Relaxed crystal structures

CaAl2O4 (P4122), relaxed in r2SCAN:
{"group": "P4_122", "cell": {"a": 5.965, "c": 8.243}, "sites": [["Ca", "4a", 0, 0.2553, 0], ["Al", "4b", 0.5, 0.2574, 0], ["Al", "4c", 0.2609, 0.2609, 0.375], ["O", "8d", 0.9921, 0.2836, 0.2759], ["O", "8d", 0.5009, 0.2825, 0.2327]]}
